Relaxed surfaces of Ti22N29 (C2/m)

Miller indices refer to the conventional cell with roughly a = 9.8 Å, b = 3.0 Å, c = 36.2 Å, beta = 91.3°. A slab's termination, or an adsorbate's site, needn't be the most stable one. Unless it was free, the lattice is the bulk crystal's, which may come from another functional.

A (001) slab (29 N and 22 Ti atoms), relaxed in RPBE with the first 26 atoms held:
51
Lattice="2.9652 0 0 -1.4826 4.9454 0 0 0 50.4923" pbc="T T F"
N 0 0.729 6.18
Ti 0 4.583 6.718
N 1.483 3.154 7.323
Ti 0 1.852 7.793
N 1.483 0.461 8.522
Ti 1.483 4.123 9.396
N 0 2.753 9.79
Ti 1.483 1.678 11.028
N 0 0.209 11.083
N 0 2.73 12.319
Ti 1.483 4.116 12.752
N 1.483 0.422 13.604
Ti 0 1.731 14.273
N 1.483 3.098 14.801
Ti 0 4.348 15.617
N 0 0.747 16.006
N 0 4.049 17.559
Ti 0 0.408 17.955
N 1.483 1.698 18.766
Ti 0 3.026 19.367
N 1.483 4.361 19.954
Ti 1.483 0.705 20.784
N 0 2.012 21.159
N 1.483 0.381 22.726
Ti 0 1.685 23.11
N 1.483 2.976 23.929
Ti 0 4.305 24.531
N 0 0.691 25.117
Ti 1.483 1.984 25.946
N 0 3.286 26.322
N 1.483 1.652 27.888
Ti 0 2.953 28.274
N 1.483 4.247 29.092
Ti 1.483 0.631 29.69
N 0 1.962 30.279
Ti 1.483 3.256 31.105
N 0 4.555 31.485
N 1.483 2.922 33.05
Ti 0 4.221 33.436
N 0 0.573 34.25
Ti 1.483 1.895 34.842
N 0 3.231 35.444
Ti 1.483 4.508 36.281
N 1.483 0.885 36.645
N 1.483 4.207 38.221
Ti 1.483 0.57 38.567
N 0 1.829 39.458
Ti 1.483 3.256 40.136
N 0 4.52 40.648
Ti 0 1.038 41.255
N 1.483 2.122 41.777

A (001) slab (29 N and 22 Ti atoms), relaxed in RPBE with the first 25 atoms held:
51
Lattice="2.9652 0 0 -1.4826 4.9454 0 0 0 50.4923" pbc="T T F"
N 1.483 2.113 6.223
Ti 0 1.028 6.743
N 0 4.51 7.355
Ti 1.483 3.244 7.867
N 0 1.818 8.539
Ti 1.483 0.551 9.424
N 1.483 4.198 9.787
N 1.483 0.896 11.34
Ti 1.483 4.538 11.736
N 0 3.247 12.548
Ti 1.483 1.919 13.148
N 0 0.584 13.735
Ti 0 4.24 14.565
N 1.483 2.934 14.94
N 0 4.565 16.507
Ti 1.483 3.261 16.891
N 0 1.969 17.71
Ti 1.483 0.639 18.307
N 1.483 4.253 18.899
Ti 0 2.961 19.723
N 1.483 1.657 20.104
N 0 3.288 21.67
Ti 1.483 1.985 22.051
N 0 0.693 22.874
Ti 0 4.307 23.467
N 1.483 2.974 24.071
Ti 0 1.688 24.876
N 1.483 0.376 25.271
N 0 2.015 26.834
Ti 1.483 0.698 27.198
N 1.483 4.364 28.047
Ti 0 3.02 28.615
N 1.483 1.689 29.237
Ti 0 0.412 30.011
N 0 4.034 30.441
N 0 0.75 31.989
Ti 0 4.345 32.343
N 1.483 3.112 33.219
Ti 0 1.714 33.711
N 1.483 0.431 34.422
Ti 1.483 4.084 35.181
N 0 2.716 35.67
N 0 0.18 36.948
Ti 1.483 1.683 36.896
N 0 2.7 38.209
Ti 1.483 4.091 38.587
N 1.483 0.386 39.512
Ti 0 1.789 40.222
N 1.483 3.075 40.697
Ti 0 4.512 41.303
N 0 0.658 41.836

A (001) slab with Cl added as an adsorbate (1 Cl, 87 N and 66 Ti atoms), relaxed in RPBE with the first 75 atoms held:
154
Lattice="-4.4478 4.9454 0 -4.4478 -4.9454 0 0 0 50.4923" pbc="T T F"
N -5.93 -2.833 6.223
N -2.965 -2.833 6.223
N -4.448 2.113 6.223
Ti -4.448 -3.917 6.743
Ti -5.93 1.028 6.743
Ti -2.965 1.028 6.743
N -7.413 -0.436 7.355
N -4.448 -0.436 7.355
N -1.483 -0.436 7.355
Ti -5.93 -1.701 7.867
Ti -2.965 -1.701 7.867
Ti -4.448 3.244 7.867
N -4.448 -3.127 8.539
N -5.93 1.818 8.539
N -2.965 1.818 8.539
Ti -7.413 0.551 9.424
Ti -4.448 0.551 9.424
Ti -1.483 0.551 9.424
N -5.93 -0.747 9.787
N -2.965 -0.747 9.787
N -4.448 4.198 9.787
N -7.413 0.896 11.34
N -4.448 0.896 11.34
N -1.483 0.896 11.34
Ti -5.93 -0.408 11.736
Ti -2.965 -0.408 11.736
Ti -4.448 4.538 11.736
N -4.448 -1.698 12.548
N -5.93 3.247 12.548
N -2.965 3.247 12.548
Ti -5.93 -3.026 13.148
Ti -2.965 -3.026 13.148
Ti -4.448 1.919 13.148
N -4.448 -4.361 13.735
N -5.93 0.584 13.735
N -2.965 0.584 13.735
Ti -7.413 -0.705 14.565
Ti -4.448 -0.705 14.565
Ti -1.483 -0.705 14.565
N -5.93 -2.012 14.94
N -2.965 -2.012 14.94
N -4.448 2.934 14.94
N -7.413 -0.381 16.507
N -4.448 -0.381 16.507
N -1.483 -0.381 16.507
Ti -5.93 -1.685 16.891
Ti -2.965 -1.685 16.891
Ti -4.448 3.261 16.891
N -4.448 -2.976 17.71
N -5.93 1.969 17.71
N -2.965 1.969 17.71
Ti -7.413 0.639 18.307
Ti -4.448 0.639 18.307
Ti -1.483 0.639 18.307
N -5.93 -0.693 18.899
N -2.965 -0.693 18.899
N -4.448 4.253 18.899
Ti -4.448 -1.985 19.723
Ti -5.93 2.961 19.723
Ti -2.965 2.961 19.723
N -5.93 -3.288 20.104
N -2.965 -3.288 20.104
N -4.448 1.657 20.104
N -4.448 -1.657 21.67
N -5.93 3.288 21.67
N -2.965 3.288 21.67
Ti -5.93 -2.961 22.051
Ti -2.965 -2.961 22.051
Ti -4.448 1.985 22.051
N -4.448 -4.253 22.874
N -5.93 0.693 22.874
N -2.965 0.693 22.874
Ti -7.413 -0.639 23.467
Ti -4.448 -0.639 23.467
Ti -1.483 -0.639 23.467
N -5.93 -1.971 24.07
N -2.965 -1.971 24.07
N -4.448 2.975 24.069
Ti -4.448 -3.258 24.876
Ti -5.93 1.687 24.876
Ti -2.965 1.687 24.876
N -7.413 0.378 25.27
N -4.448 0.377 25.27
N -1.483 0.378 25.27
N -4.448 -2.93 26.834
N -5.93 2.015 26.834
N -2.965 2.015 26.834
Ti -7.413 0.703 27.201
Ti -4.448 0.703 27.2
Ti -1.483 0.703 27.201
N -5.931 -0.581 28.044
N -2.965 -0.581 28.044
N -4.448 4.364 28.043
Ti -4.448 -1.922 28.618
Ti -5.93 3.024 28.618
Ti -2.965 3.024 28.618
N -5.93 -3.25 29.233
N -2.965 -3.25 29.233
N -4.448 1.696 29.233
Ti -4.448 -4.535 30.022
Ti -5.93 0.411 30.022
Ti -2.965 0.411 30.022
N -7.414 -0.901 30.438
N -4.448 -0.902 30.437
N -1.482 -0.901 30.438
N -4.448 -4.192 31.987
N -5.929 0.75 31.988
N -2.966 0.75 31.988
Ti -7.411 -0.593 32.356
Ti -4.448 -0.597 32.354
Ti -1.484 -0.593 32.356
N -5.931 -1.836 33.205
N -2.964 -1.836 33.205
N -4.448 3.111 33.212
Ti -4.448 -3.225 33.716
Ti -5.931 1.731 33.716
Ti -2.964 1.731 33.716
N -7.416 0.431 34.404
N -4.448 0.435 34.409
N -1.479 0.431 34.404
Ti -5.93 -0.835 35.204
Ti -2.966 -0.835 35.204
Ti -4.448 4.094 35.213
N -4.448 -2.21 35.673
N -5.933 2.723 35.669
N -2.962 2.723 35.669
N -4.448 -4.744 36.94
Ti -5.947 -3.242 36.917
Ti -2.949 -3.242 36.917
N -5.955 0.192 36.924
N -2.941 0.192 36.924
Ti -4.448 1.633 36.956
N -4.448 -2.212 38.217
N -5.937 2.732 38.191
N -2.959 2.732 38.191
Ti -4.448 4.085 38.589
Ti -5.895 -0.82 38.656
Ti -3 -0.82 38.656
N -4.448 0.461 39.354
N -7.405 0.401 39.501
N -1.49 0.401 39.501
Ti -4.448 -3.119 40.234
Ti -5.906 1.782 40.216
Ti -2.989 1.782 40.216
N -5.937 -1.845 40.672
N -2.959 -1.845 40.672
N -4.448 3.084 40.674
Ti -7.404 -0.421 41.304
Ti -1.492 -0.421 41.304
Ti -4.448 -0.533 41.746
N -4.448 -4.279 41.807
N -5.928 0.682 41.817
N -2.968 0.682 41.817
Cl -4.448 -1.46 43.799

A (001) slab with Cl added as an adsorbate (1 Cl, 87 N and 66 Ti atoms), relaxed in RPBE with the first 75 atoms held:
154
Lattice="-4.4478 4.9454 0 -4.4478 -4.9454 0 0 0 50.4923" pbc="T T F"
N -5.93 -2.833 6.223
N -2.965 -2.833 6.223
N -4.448 2.113 6.223
Ti -4.448 -3.917 6.743
Ti -5.93 1.028 6.743
Ti -2.965 1.028 6.743
N -7.413 -0.436 7.355
N -4.448 -0.436 7.355
N -1.483 -0.436 7.355
Ti -5.93 -1.701 7.867
Ti -2.965 -1.701 7.867
Ti -4.448 3.244 7.867
N -4.448 -3.127 8.539
N -5.93 1.818 8.539
N -2.965 1.818 8.539
Ti -7.413 0.551 9.424
Ti -4.448 0.551 9.424
Ti -1.483 0.551 9.424
N -5.93 -0.747 9.787
N -2.965 -0.747 9.787
N -4.448 4.198 9.787
N -7.413 0.896 11.34
N -4.448 0.896 11.34
N -1.483 0.896 11.34
Ti -5.93 -0.408 11.736
Ti -2.965 -0.408 11.736
Ti -4.448 4.538 11.736
N -4.448 -1.698 12.548
N -5.93 3.247 12.548
N -2.965 3.247 12.548
Ti -5.93 -3.026 13.148
Ti -2.965 -3.026 13.148
Ti -4.448 1.919 13.148
N -4.448 -4.361 13.735
N -5.93 0.584 13.735
N -2.965 0.584 13.735
Ti -7.413 -0.705 14.565
Ti -4.448 -0.705 14.565
Ti -1.483 -0.705 14.565
N -5.93 -2.012 14.94
N -2.965 -2.012 14.94
N -4.448 2.934 14.94
N -7.413 -0.381 16.507
N -4.448 -0.381 16.507
N -1.483 -0.381 16.507
Ti -5.93 -1.685 16.891
Ti -2.965 -1.685 16.891
Ti -4.448 3.261 16.891
N -4.448 -2.976 17.71
N -5.93 1.969 17.71
N -2.965 1.969 17.71
Ti -7.413 0.639 18.307
Ti -4.448 0.639 18.307
Ti -1.483 0.639 18.307
N -5.93 -0.693 18.899
N -2.965 -0.693 18.899
N -4.448 4.253 18.899
Ti -4.448 -1.985 19.723
Ti -5.93 2.961 19.723
Ti -2.965 2.961 19.723
N -5.93 -3.288 20.104
N -2.965 -3.288 20.104
N -4.448 1.657 20.104
N -4.448 -1.657 21.67
N -5.93 3.288 21.67
N -2.965 3.288 21.67
Ti -5.93 -2.961 22.051
Ti -2.965 -2.961 22.051
Ti -4.448 1.985 22.051
N -4.448 -4.253 22.874
N -5.93 0.693 22.874
N -2.965 0.693 22.874
Ti -7.413 -0.639 23.467
Ti -4.448 -0.639 23.467
Ti -1.483 -0.639 23.467
N -5.93 -1.971 24.07
N -2.965 -1.971 24.069
N -4.448 2.975 24.069
Ti -4.448 -3.258 24.876
Ti -5.93 1.687 24.876
Ti -2.965 1.687 24.876
N -7.413 0.378 25.27
N -4.448 0.378 25.27
N -1.483 0.378 25.27
N -4.447 -2.93 26.834
N -5.93 2.015 26.834
N -2.966 2.015 26.834
Ti -7.413 0.703 27.2
Ti -4.447 0.703 27.2
Ti -1.483 0.704 27.202
N -5.93 -0.581 28.045
N -2.965 -0.581 28.043
N -4.448 4.364 28.043
Ti -4.448 -1.921 28.618
Ti -5.93 3.025 28.617
Ti -2.965 3.024 28.618
N -5.93 -3.25 29.232
N -2.965 -3.25 29.233
N -4.448 1.696 29.233
Ti -4.447 -4.533 30.023
Ti -5.93 0.412 30.02
Ti -2.966 0.412 30.023
N -7.413 -0.902 30.436
N -4.447 -0.902 30.436
N -1.483 -0.903 30.437
N -4.449 -4.2 31.988
N -5.93 0.745 31.989
N -2.964 0.746 31.988
Ti -1.483 -0.592 32.349
Ti -7.41 -0.595 32.353
Ti -4.451 -0.595 32.353
N -5.93 -1.843 33.189
N -2.967 -1.837 33.206
N -4.446 3.108 33.206
Ti -4.451 -3.209 33.718
Ti -5.93 1.733 33.719
Ti -2.962 1.737 33.718
N -7.414 0.437 34.419
N -4.446 0.437 34.419
N -1.483 0.438 34.418
Ti -5.93 -0.825 35.239
Ti -2.967 -0.838 35.207
Ti -4.446 4.107 35.207
N -5.93 2.719 35.647
N -4.45 -2.224 35.66
N -2.963 2.721 35.66
N -4.452 -4.774 36.942
Ti -5.93 -3.279 36.9
N -5.93 0.177 36.928
N -2.961 0.171 36.942
Ti -7.401 1.658 36.889
Ti -4.459 1.658 36.889
N -5.93 2.719 38.148
N -4.429 -2.273 38.195
N -2.984 2.672 38.195
Ti -2.98 -0.897 38.628
Ti -4.433 4.049 38.628
Ti -5.93 -0.899 38.721
N -1.483 0.338 39.524
N -7.399 0.352 39.5
N -4.462 0.352 39.5
Ti -4.419 -3.198 40.217
Ti -5.93 1.715 40.178
Ti -2.994 1.747 40.217
N -5.93 -1.898 40.554
N -2.978 -1.894 40.674
N -4.435 3.051 40.674
Ti -1.483 -0.489 41.299
Ti -7.368 -0.493 41.536
Ti -4.493 -0.493 41.536
N -4.428 -4.344 41.845
N -2.985 0.601 41.845
N -5.93 0.768 41.787
Cl -5.93 -1.519 43.456

A (001) slab (87 N and 66 Ti atoms), relaxed in RPBE with the first 75 atoms held:
153
Lattice="-4.4478 4.9454 0 -4.4478 -4.9454 0 0 0 50.4923" pbc="T T F"
N -5.93 -2.833 6.223
N -2.965 -2.833 6.223
N -4.448 2.113 6.223
Ti -4.448 -3.917 6.743
Ti -5.93 1.028 6.743
Ti -2.965 1.028 6.743
N -7.413 -0.436 7.355
N -4.448 -0.436 7.355
N -1.483 -0.436 7.355
Ti -5.93 -1.701 7.867
Ti -2.965 -1.701 7.867
Ti -4.448 3.244 7.867
N -4.448 -3.127 8.539
N -5.93 1.818 8.539
N -2.965 1.818 8.539
Ti -7.413 0.551 9.424
Ti -4.448 0.551 9.424
Ti -1.483 0.551 9.424
N -5.93 -0.747 9.787
N -2.965 -0.747 9.787
N -4.448 4.198 9.787
N -7.413 0.896 11.34
N -4.448 0.896 11.34
N -1.483 0.896 11.34
Ti -5.93 -0.408 11.736
Ti -2.965 -0.408 11.736
Ti -4.448 4.538 11.736
N -4.448 -1.698 12.548
N -5.93 3.247 12.548
N -2.965 3.247 12.548
Ti -5.93 -3.026 13.148
Ti -2.965 -3.026 13.148
Ti -4.448 1.919 13.148
N -4.448 -4.361 13.735
N -5.93 0.584 13.735
N -2.965 0.584 13.735
Ti -7.413 -0.705 14.565
Ti -4.448 -0.705 14.565
Ti -1.483 -0.705 14.565
N -5.93 -2.012 14.94
N -2.965 -2.012 14.94
N -4.448 2.934 14.94
N -7.413 -0.381 16.507
N -4.448 -0.381 16.507
N -1.483 -0.381 16.507
Ti -5.93 -1.685 16.891
Ti -2.965 -1.685 16.891
Ti -4.448 3.261 16.891
N -4.448 -2.976 17.71
N -5.93 1.969 17.71
N -2.965 1.969 17.71
Ti -7.413 0.639 18.307
Ti -4.448 0.639 18.307
Ti -1.483 0.639 18.307
N -5.93 -0.693 18.899
N -2.965 -0.693 18.899
N -4.448 4.253 18.899
Ti -4.448 -1.985 19.723
Ti -5.93 2.961 19.723
Ti -2.965 2.961 19.723
N -5.93 -3.288 20.104
N -2.965 -3.288 20.104
N -4.448 1.657 20.104
N -4.448 -1.657 21.67
N -5.93 3.288 21.67
N -2.965 3.288 21.67
Ti -5.93 -2.961 22.051
Ti -2.965 -2.961 22.051
Ti -4.448 1.985 22.051
N -4.448 -4.253 22.874
N -5.93 0.693 22.874
N -2.965 0.693 22.874
Ti -7.413 -0.639 23.467
Ti -4.448 -0.639 23.467
Ti -1.483 -0.639 23.467
N -5.93 -1.973 24.07
N -2.965 -1.973 24.07
N -4.448 2.972 24.07
Ti -4.448 -3.259 24.873
Ti -5.93 1.687 24.873
Ti -2.965 1.687 24.873
N -7.413 0.373 25.269
N -4.448 0.373 25.269
N -1.483 0.373 25.269
N -4.448 -2.934 26.832
N -5.93 2.012 26.832
N -2.965 2.012 26.832
Ti -7.413 0.695 27.196
Ti -4.448 0.695 27.196
Ti -1.483 0.695 27.196
N -5.93 -0.586 28.043
N -2.965 -0.586 28.043
N -4.448 4.36 28.043
Ti -4.448 -1.93 28.611
Ti -5.93 3.015 28.611
Ti -2.965 3.015 28.611
N -5.93 -3.26 29.233
N -2.965 -3.26 29.233
N -4.448 1.685 29.233
Ti -4.448 -4.539 30.008
Ti -5.93 0.406 30.008
Ti -2.965 0.406 30.008
N -7.413 -0.915 30.437
N -4.448 -0.915 30.437
N -1.483 -0.915 30.437
N -4.448 -4.201 31.984
N -5.93 0.745 31.984
N -2.965 0.745 31.984
Ti -7.413 -0.607 32.339
Ti -4.448 -0.608 32.339
Ti -1.483 -0.607 32.339
N -5.931 -1.839 33.213
N -2.965 -1.839 33.213
N -4.448 3.106 33.214
Ti -4.448 -3.239 33.707
Ti -5.93 1.707 33.706
Ti -2.965 1.707 33.706
N -7.413 0.424 34.415
N -4.448 0.423 34.415
N -1.483 0.424 34.415
Ti -5.93 -0.868 35.175
Ti -2.965 -0.868 35.175
Ti -4.448 4.076 35.176
N -4.448 -2.237 35.663
N -5.931 2.708 35.663
N -2.965 2.708 35.663
N -4.448 -4.774 36.943
Ti -5.931 -3.27 36.89
Ti -2.964 -3.27 36.89
N -5.93 0.171 36.942
N -2.965 0.171 36.942
Ti -4.448 1.676 36.892
N -4.448 -2.255 38.202
N -5.93 2.691 38.202
N -2.965 2.691 38.202
Ti -5.931 -0.864 38.581
Ti -2.965 -0.864 38.581
Ti -4.448 4.083 38.579
N -7.413 0.375 39.508
N -4.448 0.375 39.507
N -1.483 0.375 39.508
Ti -4.448 -3.168 40.216
Ti -5.93 1.777 40.22
Ti -2.966 1.777 40.22
N -5.93 -1.881 40.693
N -2.965 -1.881 40.693
N -4.448 3.063 40.696
Ti -7.413 -0.445 41.297
Ti -4.448 -0.447 41.296
Ti -1.482 -0.445 41.297
N -4.448 -4.297 41.831
N -5.93 0.648 41.831
N -2.966 0.648 41.831
